Relaxed structures from a DFT study of the reaction O-MoCl4* + H2O → O-MoCl3(OH)* + HCl (co-reactant's ligand exchange; following O-H* + MoCl5 → O-MoCl4* + HCl; the grafted Mo is bonded to one O of the surface) on α-cristobalite SiO2(101) with 4.9 single silanols per nm²

They can include metastable forms and reference structures, such as a clean host or a free molecule. Learned potentials proposed many of the starting structures, and made any amorphous part.

A slab (Cl4H17MoO65Si32, net moment 1 μB), relaxed in r2SCAN+rVV10 with the first 40 atoms held:
119
Lattice="12.8567 0 0 -2.0524 12.6918 0 0 0 27.5" pbc="T T F"
H 7.08 2.814 6
H 3.353 5.987 6
H -0.375 9.16 6
H 8.755 12.333 6
H 1.73 0.184 6.474
H 10.859 3.357 6.474
H 7.132 6.53 6.474
H 3.405 9.703 6.474
O 5.86 1.102 7.332
O 2.133 4.275 7.332
O 11.262 7.448 7.332
O 7.535 10.621 7.332
Si 6.589 2.542 7.355
Si 2.862 5.715 7.355
Si -0.866 8.888 7.355
Si 8.264 12.061 7.355
Si 2.254 0.294 7.843
O 9.266 0.518 7.774
Si 11.383 3.467 7.843
O 5.539 3.691 7.774
Si 7.656 6.64 7.843
O 1.812 6.864 7.774
Si 3.929 9.813 7.843
O 10.942 10.037 7.774
O 0 2.816 7.898
O 9.129 5.989 7.898
O 5.402 9.162 7.898
O 1.675 12.335 7.898
Si 5.232 0.017 8.345
O 2.383 1.84 8.29
Si 1.505 3.19 8.345
O 11.512 5.013 8.29
Si 10.634 6.363 8.345
O 7.785 8.186 8.29
Si 6.907 9.536 8.345
O 4.058 11.358 8.29
O 7.806 2.577 8.414
O 4.078 5.75 8.414
O 0.351 8.923 8.414
O 9.48 12.096 8.414
Si 9.109 1.72 8.848
Si 1.648 8.064 8.846
Si 10.777 11.238 8.849
O 10.407 2.678 8.863
Si 5.378 4.891 8.856
O 6.678 5.85 8.863
O 2.952 9.02 8.868
O -0.771 12.187 8.866
O 5.244 0.644 9.835
O 1.538 3.85 9.812
O 10.664 7.01 9.823
O 6.905 10.163 9.836
O 8.952 1.122 10.339
O 1.428 7.479 10.334
O 10.557 10.664 10.341
O 5.208 4.309 10.355
O 0.202 2.1 11.224
O 9.244 5.338 11.247
Si 4.656 0.402 11.316
Si 0.912 3.554 11.264
Si 10.031 6.75 11.281
O 5.552 8.486 11.332
Si 6.32 9.911 11.316
O 1.873 11.642 11.329
O -0.161 4.703 11.629
O 3.61 1.564 11.704
O 9.025 7.952 11.656
O 5.295 11.096 11.718
Si 9.501 1.349 11.847
Si -1.737 10.83 11.848
Si 5.727 4.485 11.883
Si 1.963 7.607 11.851
O -0.262 10.17 11.942
O 3.446 6.995 11.987
O 10.969 0.72 12.065
O 7.203 3.87 12.084
O 9.618 2.915 12.198
O 5.84 6.048 12.282
O 2.1 9.166 12.289
Si 1.254 10.534 12.318
O -1.565 12.38 12.262
O 5.863 0.453 12.389
Si 12.515 1.073 12.361
O 2.099 3.622 12.354
Si 8.744 4.264 12.359
O 11.215 6.752 12.385
Si 4.959 7.393 12.371
O 7.517 9.957 12.394
O 8.463 0.589 12.824
Si 3.385 2.749 12.798
O 4.697 3.695 12.847
Si -0.354 5.85 12.758
O 0.96 6.793 12.814
Si 8.821 9.092 12.791
O 10.121 10.054 12.847
Si 5.134 12.301 12.779
O -0.15 1.758 13.822
O 8.935 4.885 13.846
O 1.349 11.152 13.838
O 4.949 8.002 13.884
H 0.727 1.671 14.224
O 2.957 2.16 14.24
H 9.836 4.874 14.196
O -0.721 5.172 14.19
O 8.458 8.45 14.234
H 5.802 8.121 14.32
O 4.927 11.635 14.259
H -0.308 4.33 14.407
H 9.039 7.783 14.608
H 3.549 1.596 14.762
H 3.895 10.397 14.796
H 3.277 8.962 14.897
H 4.588 12.244 14.936
Cl 0.226 8.843 15.31
O 3.219 9.853 15.272
Mo 1.302 10.861 15.666
Cl 4.682 0.163 15.984
Cl -0.623 11.993 16.048
Cl 1.752 10.283 17.816

A slab (Cl4H15MoO64Si32, net moment 1 μB), relaxed in r2SCAN+rVV10 with the first 40 atoms held:
116
Lattice="12.8567 0 0 -2.0524 12.6918 0 0 0 27.5" pbc="T T F"
H 7.08 2.814 6
H 3.353 5.987 6
H -0.375 9.16 6
H 8.755 12.333 6
H 1.73 0.184 6.474
H 10.859 3.357 6.474
H 7.132 6.53 6.474
H 3.405 9.703 6.474
O 5.86 1.102 7.332
O 2.133 4.275 7.332
O 11.262 7.448 7.332
O 7.535 10.621 7.332
Si 6.589 2.542 7.355
Si 2.862 5.715 7.355
Si -0.866 8.888 7.355
Si 8.264 12.061 7.355
Si 2.254 0.294 7.843
O 9.266 0.518 7.774
Si 11.383 3.467 7.843
O 5.539 3.691 7.774
Si 7.656 6.64 7.843
O 1.812 6.864 7.774
Si 3.929 9.813 7.843
O 10.942 10.037 7.774
O 0 2.816 7.898
O 9.129 5.989 7.898
O 5.402 9.162 7.898
O 1.675 12.335 7.898
Si 5.232 0.017 8.345
O 2.383 1.84 8.29
Si 1.505 3.19 8.345
O 11.512 5.013 8.29
Si 10.634 6.363 8.345
O 7.785 8.186 8.29
Si 6.907 9.536 8.345
O 4.058 11.358 8.29
O 7.806 2.577 8.414
O 4.078 5.75 8.414
O 0.351 8.923 8.414
O 9.48 12.096 8.414
Si 1.647 8.062 8.848
Si 10.776 11.239 8.846
Si 9.109 1.72 8.853
O 10.409 2.677 8.862
Si 5.378 4.892 8.855
O 6.679 5.848 8.863
O 2.949 9.021 8.868
O -0.77 12.185 8.867
O 5.246 0.638 9.84
O 1.53 3.838 9.818
O 10.674 7.019 9.815
O 6.923 10.153 9.836
O 1.424 7.475 10.336
O 10.54 10.672 10.339
O 8.948 1.151 10.354
O 5.2 4.311 10.353
O 0.165 2.112 11.242
O 9.235 5.333 11.204
Si 4.641 0.416 11.315
Si 0.89 3.56 11.267
Si 10.013 6.752 11.257
O 5.487 8.528 11.322
Si 6.295 9.93 11.305
O 1.804 11.676 11.308
O -0.167 4.727 11.622
O 8.989 7.944 11.61
O 5.313 11.163 11.645
O 3.608 1.597 11.685
Si 9.454 1.372 11.879
Si 5.705 4.527 11.881
Si 1.945 7.614 11.86
Si 11.057 10.837 11.859
O 3.419 7 12.017
O -0.319 10.18 11.971
O 10.924 0.747 12.115
O 7.18 3.911 12.1
O 9.581 2.94 12.247
O 5.817 6.091 12.254
O 2.06 9.189 12.261
Si 1.208 10.538 12.262
O -1.621 12.384 12.286
O 5.806 0.419 12.428
Si 12.474 1.09 12.384
O 2.068 3.619 12.368
Si 8.722 4.302 12.351
O 11.18 6.759 12.377
Si 4.931 7.437 12.39
O 7.472 9.929 12.412
O 8.4 0.622 12.839
Si 3.379 2.773 12.788
O 4.674 3.737 12.846
Si -0.382 5.869 12.754
O 0.915 6.835 12.827
Si 8.78 9.05 12.778
O 10.053 10.052 12.839
Si 5.104 12.28 12.798
O -0.161 1.773 13.845
O 8.926 5.009 13.806
O 1.325 11.182 13.807
O 4.932 8.021 13.893
H 0.738 1.739 14.203
O 2.971 2.158 14.23
H 9.822 4.966 14.17
O -0.755 5.178 14.178
O 8.511 8.335 14.204
H 5.704 8.48 14.238
O 4.94 11.509 14.203
H 8.673 7.387 14.272
H -0.351 4.328 14.385
H 3.605 1.669 14.774
H 4.458 11.935 14.922
Cl -0.418 9.304 15.342
Mo 1.071 11.031 15.571
Cl 4.645 0.119 16.042
Cl -0.543 12.296 16.493
Cl 2.383 9.725 16.835

A slab (Cl3H16MoO65Si32, net moment 1 μB), relaxed in r2SCAN+rVV10 with the first 40 atoms held:
117
Lattice="12.8567 0 0 -2.0524 12.6918 0 0 0 27.5" pbc="T T F"
H 7.08 2.814 6
H 3.353 5.987 6
H -0.375 9.16 6
H 8.755 12.333 6
H 1.73 0.184 6.474
H 10.859 3.357 6.474
H 7.132 6.53 6.474
H 3.405 9.703 6.474
O 5.86 1.102 7.332
O 2.133 4.275 7.332
O 11.262 7.448 7.332
O 7.535 10.621 7.332
Si 6.589 2.542 7.355
Si 2.862 5.715 7.355
Si -0.866 8.888 7.355
Si 8.264 12.061 7.355
Si 2.254 0.294 7.843
O 9.266 0.518 7.774
Si 11.383 3.467 7.843
O 5.539 3.691 7.774
Si 7.656 6.64 7.843
O 1.812 6.864 7.774
Si 3.929 9.813 7.843
O 10.942 10.037 7.774
O 0 2.816 7.898
O 9.129 5.989 7.898
O 5.402 9.162 7.898
O 1.675 12.335 7.898
Si 5.232 0.017 8.345
O 2.383 1.84 8.29
Si 1.505 3.19 8.345
O 11.512 5.013 8.29
Si 10.634 6.363 8.345
O 7.785 8.186 8.29
Si 6.907 9.536 8.345
O 4.058 11.358 8.29
O 7.806 2.577 8.414
O 4.078 5.75 8.414
O 0.351 8.923 8.414
O 9.48 12.096 8.414
Si 1.647 8.064 8.848
Si 10.775 11.24 8.844
Si 9.107 1.718 8.855
O 10.408 2.675 8.863
Si 5.377 4.893 8.857
O 6.681 5.847 8.864
O 2.95 9.021 8.868
O -0.77 12.185 8.867
O 5.255 0.639 9.84
O 1.539 3.833 9.82
O 10.652 7.004 9.825
O 6.96 10.152 9.831
O 1.42 7.492 10.342
O 10.535 10.671 10.332
O 8.938 1.138 10.353
O 5.182 4.337 10.361
O 0.145 2.109 11.221
Si 4.648 0.387 11.31
Si 0.892 3.546 11.264
O 9.26 5.314 11.263
Si 10.022 6.742 11.287
O 5.501 8.496 11.266
Si 6.321 9.893 11.285
O 1.819 11.646 11.272
O -0.151 4.722 11.623
O 5.311 11.111 11.604
O 3.617 1.562 11.699
O 8.998 7.932 11.657
Si 11.067 10.843 11.845
Si 9.443 1.338 11.882
Si 5.694 4.521 11.891
Si 1.95 7.618 11.863
O -0.315 10.171 11.941
O 3.431 7.014 11.999
O 10.921 0.722 12.102
O 7.167 3.894 12.071
O 9.551 2.899 12.267
O 5.798 6.074 12.321
O 2.063 9.188 12.297
Si 1.206 10.539 12.253
O -1.603 12.392 12.264
O 5.813 0.363 12.427
Si 12.468 1.083 12.365
O 2.064 3.574 12.372
Si 8.704 4.271 12.379
O 11.213 6.759 12.38
Si 4.947 7.444 12.374
O 7.469 9.887 12.417
O 8.404 0.55 12.837
Si 3.381 2.741 12.796
O 4.668 3.713 12.848
Si -0.361 5.857 12.762
O 0.94 6.823 12.835
Si 8.809 9.062 12.812
O 10.066 10.08 12.837
Si 5.107 12.212 12.768
O -0.175 1.775 13.824
O 1.28 11.23 13.772
O 8.825 4.925 13.857
O 5.095 8.063 13.863
H 5.011 9.013 14.012
O 4.925 11.357 14.135
H 0.71 1.711 14.208
O 2.988 2.13 14.245
H 9.711 5.064 14.214
O -0.706 5.158 14.187
H -0.403 4.253 14.322
O 8.715 8.426 14.29
H 8.072 7.73 14.449
H 3.641 1.67 14.79
H 4.52 11.782 14.903
Cl -0.258 9.242 15.469
Mo 1.163 11.055 15.559
Cl 4.773 0.092 16.029
O 2.338 9.968 16.517
H 2.04 9.051 16.604
Cl -0.432 12.271 16.599

A slab (Cl3H16MoO65Si32, net moment 1 μB), relaxed in r2SCAN+rVV10 with the first 40 atoms held:
117
Lattice="12.8567 0 0 -2.0524 12.6918 0 0 0 27.5" pbc="T T F"
H 7.08 2.814 6
H 3.353 5.987 6
H -0.375 9.16 6
H 8.755 12.333 6
H 1.73 0.184 6.474
H 10.859 3.357 6.474
H 7.132 6.53 6.474
H 3.405 9.703 6.474
O 5.86 1.102 7.332
O 2.133 4.275 7.332
O 11.262 7.448 7.332
O 7.535 10.621 7.332
Si 6.589 2.542 7.355
Si 2.862 5.715 7.355
Si -0.866 8.888 7.355
Si 8.264 12.061 7.355
Si 2.254 0.294 7.843
O 9.266 0.518 7.774
Si 11.383 3.467 7.843
O 5.539 3.691 7.774
Si 7.656 6.64 7.843
O 1.812 6.864 7.774
Si 3.929 9.813 7.843
O 10.942 10.037 7.774
O 0 2.816 7.898
O 9.129 5.989 7.898
O 5.402 9.162 7.898
O 1.675 12.335 7.898
Si 5.232 0.017 8.345
O 2.383 1.84 8.29
Si 1.505 3.19 8.345
O 11.512 5.013 8.29
Si 10.634 6.363 8.345
O 7.785 8.186 8.29
Si 6.907 9.536 8.345
O 4.058 11.358 8.29
O 7.806 2.577 8.414
O 4.078 5.75 8.414
O 0.351 8.923 8.414
O 9.48 12.096 8.414
Si 1.646 8.063 8.847
Si 10.776 11.239 8.845
Si 9.108 1.72 8.855
O 10.409 2.675 8.863
Si 5.378 4.895 8.86
O 6.681 5.847 8.863
O 2.95 9.02 8.868
O -0.77 12.186 8.866
O 5.245 0.622 9.848
O 1.538 3.839 9.817
O 10.657 7.013 9.82
O 6.967 10.143 9.834
O 1.404 7.485 10.334
O 10.543 10.667 10.334
O 8.938 1.15 10.357
O 5.188 4.356 10.373
O 0.152 2.109 11.213
O 9.244 5.325 11.236
Si 4.643 0.392 11.325
Si 0.887 3.55 11.259
Si 10.013 6.75 11.273
O 5.481 8.518 11.287
Si 6.318 9.904 11.285
O 1.793 11.662 11.329
O -0.17 4.715 11.616
O 8.989 7.94 11.637
O 5.326 11.145 11.573
O 3.629 1.586 11.699
Si 9.442 1.361 11.886
Si 5.684 4.552 11.908
Si 1.935 7.61 11.853
Si 11.058 10.845 11.852
O 3.415 7 11.974
O -0.329 10.17 11.981
O 10.919 0.747 12.11
O 7.158 3.931 12.102
O 9.542 2.923 12.271
O 5.782 6.105 12.346
O 2.054 9.18 12.281
Si 1.195 10.53 12.292
O -1.614 12.396 12.261
O 5.816 0.367 12.435
Si 12.471 1.093 12.364
O 2.057 3.588 12.371
Si 8.702 4.299 12.375
O 11.197 6.758 12.373
Si 4.911 7.466 12.385
O 7.458 9.889 12.426
O 8.402 0.576 12.843
Si 3.376 2.759 12.797
Si -0.379 5.854 12.753
O 0.926 6.81 12.822
Si 8.798 9.054 12.806
O 10.043 10.089 12.839
Si 5.12 12.225 12.755
O 4.655 3.741 12.859
O -0.161 1.786 13.82
O 8.866 4.985 13.838
O 1.285 11.155 13.84
O 4.963 8.107 13.871
H 5.041 9.062 13.992
O 4.97 11.326 14.098
H 0.737 1.75 14.178
O 2.974 2.138 14.24
H 9.763 5.047 14.194
O -0.742 5.16 14.177
H -0.395 4.277 14.345
H 8.316 7.505 14.346
O 8.698 8.384 14.266
H 3.614 1.639 14.767
H 4.655 11.729 14.916
Cl 0.628 8.741 15.582
Mo 1.595 10.831 15.587
Cl 4.864 0.142 15.967
H 3.11 9.021 16.178
O 3.152 9.989 16.18
Cl 0.042 11.555 17.054

A slab (Cl3H16MoO65Si32, net moment 1 μB), relaxed in r2SCAN+rVV10 with the first 40 atoms held:
117
Lattice="12.8567 0 0 -2.0524 12.6918 0 0 0 27.5" pbc="T T F"
H 7.08 2.814 6
H 3.353 5.987 6
H -0.375 9.16 6
H 8.755 12.333 6
H 1.73 0.184 6.474
H 10.859 3.357 6.474
H 7.132 6.53 6.474
H 3.405 9.703 6.474
O 5.86 1.102 7.332
O 2.133 4.275 7.332
O 11.262 7.448 7.332
O 7.535 10.621 7.332
Si 6.589 2.542 7.355
Si 2.862 5.715 7.355
Si -0.866 8.888 7.355
Si 8.264 12.061 7.355
Si 2.254 0.294 7.843
O 9.266 0.518 7.774
Si 11.383 3.467 7.843
O 5.539 3.691 7.774
Si 7.656 6.64 7.843
O 1.812 6.864 7.774
Si 3.929 9.813 7.843
O 10.942 10.037 7.774
O 0 2.816 7.898
O 9.129 5.989 7.898
O 5.402 9.162 7.898
O 1.675 12.335 7.898
Si 5.232 0.017 8.345
O 2.383 1.84 8.29
Si 1.505 3.19 8.345
O 11.512 5.013 8.29
Si 10.634 6.363 8.345
O 7.785 8.186 8.29
Si 6.907 9.536 8.345
O 4.058 11.358 8.29
O 7.806 2.577 8.414
O 4.078 5.75 8.414
O 0.351 8.923 8.414
O 9.48 12.096 8.414
Si 5.382 4.897 8.845
Si 1.648 8.063 8.849
Si 10.778 11.24 8.843
Si 9.105 1.717 8.853
O 10.409 2.671 8.864
O 6.681 5.852 8.862
O 2.948 9.024 8.866
O -0.771 12.191 8.866
O 1.543 3.806 9.836
O 10.655 7.017 9.819
O 6.965 10.176 9.819
O 5.203 0.608 9.859
O 8.903 1.133 10.343
O 5.212 4.326 10.342
O 1.445 7.47 10.338
O 10.569 10.661 10.33
O 5.458 8.542 11.212
O 0.169 2.122 11.306
Si 0.917 3.554 11.299
O 9.347 5.285 11.268
Si 10.047 6.743 11.289
Si 6.307 9.92 11.262
Si 4.661 0.42 11.367
O 1.806 11.701 11.472
O -0.119 4.74 11.642
O 5.314 11.147 11.591
O 8.981 7.893 11.664
O 3.662 1.623 11.775
Si 5.779 4.568 11.841
Si 11.085 10.813 11.85
Si 9.47 1.305 11.853
Si 1.992 7.61 11.853
O 10.942 0.653 11.973
O 7.23 3.901 12.03
O 3.469 6.993 12
O -0.298 10.144 11.984
O 9.606 2.861 12.25
O 5.901 6.132 12.213
Si 4.988 7.458 12.324
O 2.115 9.183 12.255
O -1.588 12.361 12.287
O 5.88 0.443 12.423
Si 12.458 1.039 12.373
O 2.096 3.613 12.409
Si 8.772 4.241 12.371
O 11.251 6.799 12.366
O 7.449 9.873 12.396
Si 1.216 10.503 12.358
Si 3.459 2.858 12.808
O 4.734 3.834 12.826
Si -0.336 5.89 12.767
O 0.977 6.839 12.841
Si 8.783 9.044 12.797
O 10.051 10.042 12.799
Si 5.133 12.236 12.771
O 8.466 0.526 12.852
O -0.262 1.698 13.848
O 5.195 8.055 13.817
O 8.871 4.867 13.858
H 5.004 8.983 13.999
O 1.263 10.964 13.956
O 4.911 11.38 14.13
H 9.746 5.042 14.224
O -0.711 5.214 14.194
O 8.671 8.443 14.287
O 3.265 2.362 14.355
H -0.313 4.366 14.415
H 0.138 1.159 14.546
H 7.892 7.923 14.504
H 4.076 2.061 14.797
H 4.41 11.787 14.851
H 2.306 1.328 15.189
O 1.776 0.545 15.511
Cl -1.36 10.571 15.501
Mo 0.656 11.63 15.521
Cl 4.724 0.223 15.885
Cl 1.174 10.609 17.473

A slab (Cl4H17MoO65Si32, net moment 1 μB), relaxed in r2SCAN+rVV10 with the first 40 atoms held:
119
Lattice="12.8567 0 0 -2.0524 12.6918 0 0 0 25" pbc="T T F"
H 7.08 2.814 6
H 3.353 5.987 6
H -0.375 9.16 6
H 8.755 12.333 6
H 1.73 0.184 6.474
H 10.859 3.357 6.474
H 7.132 6.53 6.474
H 3.405 9.703 6.474
O 5.86 1.102 7.332
O 2.133 4.275 7.332
O 11.262 7.448 7.332
O 7.535 10.621 7.332
Si 6.589 2.542 7.355
Si 2.862 5.715 7.355
Si -0.866 8.888 7.355
Si 8.264 12.061 7.355
Si 2.254 0.294 7.843
O 9.266 0.518 7.774
Si 11.383 3.467 7.843
O 5.539 3.691 7.774
Si 7.656 6.64 7.843
O 1.812 6.864 7.774
Si 3.929 9.813 7.843
O 10.942 10.037 7.774
O 0 2.816 7.898
O 9.129 5.989 7.898
O 5.402 9.162 7.898
O 1.675 12.335 7.898
Si 5.232 0.017 8.345
O 2.383 1.84 8.29
Si 1.505 3.19 8.345
O 11.512 5.013 8.29
Si 10.634 6.363 8.345
O 7.785 8.186 8.29
Si 6.907 9.536 8.345
O 4.058 11.358 8.29
O 7.806 2.577 8.414
O 4.078 5.75 8.414
O 0.351 8.923 8.414
O 9.48 12.096 8.414
Si 9.109 1.721 8.849
Si 1.648 8.064 8.846
O 10.408 2.678 8.863
Si 5.378 4.891 8.856
O 6.678 5.85 8.863
O 2.952 9.02 8.868
Si 10.777 11.237 8.851
O -0.771 12.187 8.866
O 5.239 0.641 9.836
O 1.535 3.845 9.813
O 10.674 7.014 9.818
O 6.905 10.164 9.835
O 8.948 1.137 10.346
O 1.429 7.479 10.334
O 10.555 10.665 10.344
O 5.207 4.312 10.356
O 0.204 2.093 11.231
O 9.244 5.328 11.216
Si 4.646 0.402 11.316
Si 0.909 3.55 11.266
Si 10.028 6.743 11.267
O 5.54 8.493 11.329
Si 6.315 9.914 11.315
O 1.855 11.647 11.331
O -0.168 4.698 11.627
O 9.01 7.937 11.63
O 3.606 1.571 11.701
O 5.295 11.102 11.715
Si 9.491 1.359 11.857
Si 5.721 4.493 11.885
Si 1.954 7.611 11.855
Si 11.102 10.821 11.859
O 3.437 7.001 12.003
O -0.276 10.17 11.958
O 10.958 0.731 12.072
O 7.2 3.884 12.091
O 9.608 2.924 12.226
O 5.833 6.057 12.281
O 2.088 9.171 12.29
Si 1.241 10.539 12.326
O -1.59 12.37 12.28
O 5.852 0.451 12.39
Si 12.506 1.073 12.37
O 2.095 3.626 12.356
Si 8.741 4.28 12.351
O 11.201 6.744 12.38
Si 4.952 7.402 12.374
O 7.513 9.952 12.394
O 8.45 0.596 12.828
Si 3.382 2.753 12.799
O 4.693 3.701 12.847
Si -0.365 5.846 12.755
O 0.946 6.795 12.811
Si 8.806 9.063 12.78
O 10.102 10.03 12.846
Si 5.125 12.303 12.78
O -0.157 1.763 13.828
O 8.945 4.952 13.819
O 1.348 11.157 13.842
O 4.955 8.015 13.886
H 0.717 1.671 14.236
O 2.956 2.163 14.24
H 9.84 4.901 14.182
O -0.732 5.167 14.185
O 8.448 8.371 14.201
H 5.813 8.161 14.302
O 4.918 11.633 14.258
H -0.318 4.325 14.401
H 8.842 7.516 14.403
H 3.549 1.598 14.761
H 3.888 10.389 14.797
H 3.262 8.958 14.915
H 4.567 12.238 14.933
Cl 0.219 8.855 15.321
O 3.212 9.852 15.281
Mo 1.298 10.87 15.673
Cl 4.686 0.173 15.979
Cl -0.622 12.01 16.055
Cl 1.75 10.302 17.823

A slab (Cl4H17MoO65Si32, net moment 1 μB), relaxed in r2SCAN+rVV10 with the first 40 atoms held:
119
Lattice="12.8567 0 0 -2.0524 12.6918 0 0 0 25" pbc="T T F"
H 7.08 2.814 6
H 3.353 5.987 6
H -0.375 9.16 6
H 8.755 12.333 6
H 1.73 0.184 6.474
H 10.859 3.357 6.474
H 7.132 6.53 6.474
H 3.405 9.703 6.474
O 5.86 1.102 7.332
O 2.133 4.275 7.332
O 11.262 7.448 7.332
O 7.535 10.621 7.332
Si 6.589 2.542 7.355
Si 2.862 5.715 7.355
Si -0.866 8.888 7.355
Si 8.264 12.061 7.355
Si 2.254 0.294 7.843
O 9.266 0.518 7.774
Si 11.383 3.467 7.843
O 5.539 3.691 7.774
Si 7.656 6.64 7.843
O 1.812 6.864 7.774
Si 3.929 9.813 7.843
O 10.942 10.037 7.774
O 0 2.816 7.898
O 9.129 5.989 7.898
O 5.402 9.162 7.898
O 1.675 12.335 7.898
Si 5.232 0.017 8.345
O 2.383 1.84 8.29
Si 1.505 3.19 8.345
O 11.512 5.013 8.29
Si 10.634 6.363 8.345
O 7.785 8.186 8.29
Si 6.907 9.536 8.345
O 4.058 11.358 8.29
O 7.806 2.577 8.414
O 4.078 5.75 8.414
O 0.351 8.923 8.414
O 9.48 12.096 8.414
Si 9.102 1.718 8.85
Si 5.379 4.894 8.849
Si 10.776 11.239 8.845
O 10.41 2.669 8.865
O 6.682 5.847 8.864
Si 1.65 8.066 8.85
O 2.951 9.022 8.864
O -0.774 12.191 8.866
O 5.261 0.636 9.84
O 1.525 3.794 9.846
O 10.658 6.993 9.832
O 6.97 10.169 9.819
O 8.88 1.141 10.339
O 5.181 4.329 10.346
O 1.458 7.494 10.35
O 10.553 10.663 10.333
O 5.502 8.506 11.227
Si 4.654 0.394 11.313
O 0.12 2.129 11.326
Si 0.911 3.541 11.315
O 9.317 5.274 11.282
Si 10.039 6.722 11.297
Si 6.316 9.905 11.264
O 1.785 11.684 11.293
O 5.307 11.122 11.575
O 3.651 1.603 11.685
O -0.109 4.737 11.683
O 8.994 7.89 11.67
Si 9.421 1.297 11.854
Si 5.737 4.531 11.854
Si 1.999 7.676 11.865
Si 11.081 10.806 11.851
O 10.891 0.637 11.974
O 7.194 3.861 12.007
O 3.466 7.041 12.039
O -0.295 10.164 11.959
O 9.577 2.85 12.275
O 5.863 6.088 12.256
O 2.114 9.243 12.266
Si 1.216 10.576 12.313
O -1.629 12.358 12.297
O 5.818 0.367 12.431
Si 12.406 1.023 12.362
O 2.085 3.548 12.427
Si 8.723 4.225 12.369
O 11.23 6.745 12.395
Si 5.001 7.449 12.354
O 7.468 9.889 12.389
O 8.405 0.523 12.839
Si 3.448 2.767 12.791
O 4.707 3.767 12.838
Si -0.299 5.911 12.781
O 0.97 6.905 12.844
Si 8.786 9.042 12.802
O 10.069 10.024 12.818
Si 5.099 12.193 12.767
O 5.25 8.054 13.838
O 1.295 11.209 13.824
O 12.579 1.529 13.902
O 8.768 4.846 13.862
H 4.972 8.957 14.044
H 12.322 2.423 14.148
O 4.931 11.321 14.119
O -0.523 5.171 14.217
H 9.601 5.169 14.216
O 3.238 2.136 14.283
O 8.633 8.422 14.282
H 7.772 8.057 14.51
H 4.028 1.807 14.744
H 4.404 11.691 14.845
H 2.226 0.949 14.904
H 0.911 0.094 14.999
H -0.242 5.639 15.007
O 1.81 0.167 15.351
Cl -0.823 9.793 15.37
Mo 1.035 11.129 15.66
Cl 2.457 9.37 15.921
Cl 4.862 0.057 15.954
Cl 0.55 11.395 17.868

A slab (Cl4H17MoO65Si32, net moment 1 μB), relaxed in r2SCAN+rVV10 with the first 40 atoms held:
119
Lattice="12.8567 0 0 -2.0524 12.6918 0 0 0 25" pbc="T T F"
H 7.08 2.814 6
H 3.353 5.987 6
H -0.375 9.16 6
H 8.755 12.333 6
H 1.73 0.184 6.474
H 10.859 3.357 6.474
H 7.132 6.53 6.474
H 3.405 9.703 6.474
O 5.86 1.102 7.332
O 2.133 4.275 7.332
O 11.262 7.448 7.332
O 7.535 10.621 7.332
Si 6.589 2.542 7.355
Si 2.862 5.715 7.355
Si -0.866 8.888 7.355
Si 8.264 12.061 7.355
Si 2.254 0.294 7.843
O 9.266 0.518 7.774
Si 11.383 3.467 7.843
O 5.539 3.691 7.774
Si 7.656 6.64 7.843
O 1.812 6.864 7.774
Si 3.929 9.813 7.843
O 10.942 10.037 7.774
O 0 2.816 7.898
O 9.129 5.989 7.898
O 5.402 9.162 7.898
O 1.675 12.335 7.898
Si 5.232 0.017 8.345
O 2.383 1.84 8.29
Si 1.505 3.19 8.345
O 11.512 5.013 8.29
Si 10.634 6.363 8.345
O 7.785 8.186 8.29
Si 6.907 9.536 8.345
O 4.058 11.358 8.29
O 7.806 2.577 8.414
O 4.078 5.75 8.414
O 0.351 8.923 8.414
O 9.48 12.096 8.414
Si 1.645 8.063 8.843
Si 10.78 11.239 8.848
Si 9.109 1.72 8.851
O 10.409 2.677 8.863
Si 5.377 4.891 8.856
O 6.678 5.848 8.864
O 2.95 9.019 8.869
O -0.77 12.19 8.865
O 5.244 0.647 9.833
O 1.547 3.856 9.807
O 10.668 7.009 9.821
O 6.904 10.148 9.846
O 8.956 1.136 10.35
O 1.393 7.475 10.324
O 10.584 10.666 10.343
O 5.196 4.306 10.352
O 0.23 2.087 11.205
O 9.279 5.312 11.245
Si 4.677 0.391 11.317
Si 0.928 3.546 11.256
Si 10.05 6.735 11.284
O 5.555 8.457 11.333
Si 6.346 9.867 11.337
O 1.915 11.619 11.332
O -0.152 4.682 11.632
O 3.618 1.531 11.727
O 9.032 7.923 11.665
Si 1.968 7.57 11.827
O 5.32 11.049 11.769
Si 9.514 1.348 11.858
Si 5.731 4.472 11.876
O 3.447 6.94 11.889
Si -1.716 10.832 11.852
O 7.209 3.85 12.042
O -0.235 10.178 11.962
O 10.988 0.727 12.058
O 9.618 2.907 12.245
O 2.119 3.612 12.341
O 5.845 6.028 12.292
O 2.127 9.129 12.277
Si 1.295 10.502 12.304
O -1.545 12.382 12.27
O 5.899 0.447 12.372
Si 12.535 1.076 12.351
Si 8.738 4.259 12.356
O 11.244 6.741 12.374
Si 4.939 7.359 12.357
O 7.547 9.9 12.41
O 8.494 0.559 12.834
Si 3.396 2.737 12.8
O 4.716 3.667 12.846
Si -0.34 5.83 12.763
O 0.98 6.77 12.816
Si 8.873 9.058 12.817
O 10.142 10.06 12.843
Si 5.157 12.286 12.786
O -0.127 1.78 13.806
O 8.848 4.914 13.836
O 1.435 11.12 13.837
O 4.974 7.913 13.877
H 0.764 1.735 14.185
O 2.946 2.167 14.245
H 9.734 5.027 14.205
O -0.697 5.149 14.192
H 4.216 8.415 14.202
O 8.767 8.422 14.293
O 4.894 11.68 14.291
H -0.371 4.256 14.351
H 8.213 7.647 14.42
H 3.537 1.617 14.785
H 3.917 10.479 14.811
H 4.519 12.328 14.913
O 3.272 9.829 15.221
Cl 0.134 8.915 15.321
Mo 1.27 10.881 15.643
Cl 4.648 0.19 16.016
H 3.646 9.586 16.079
Cl -0.612 12.021 16.1
Cl 1.87 10.214 17.759
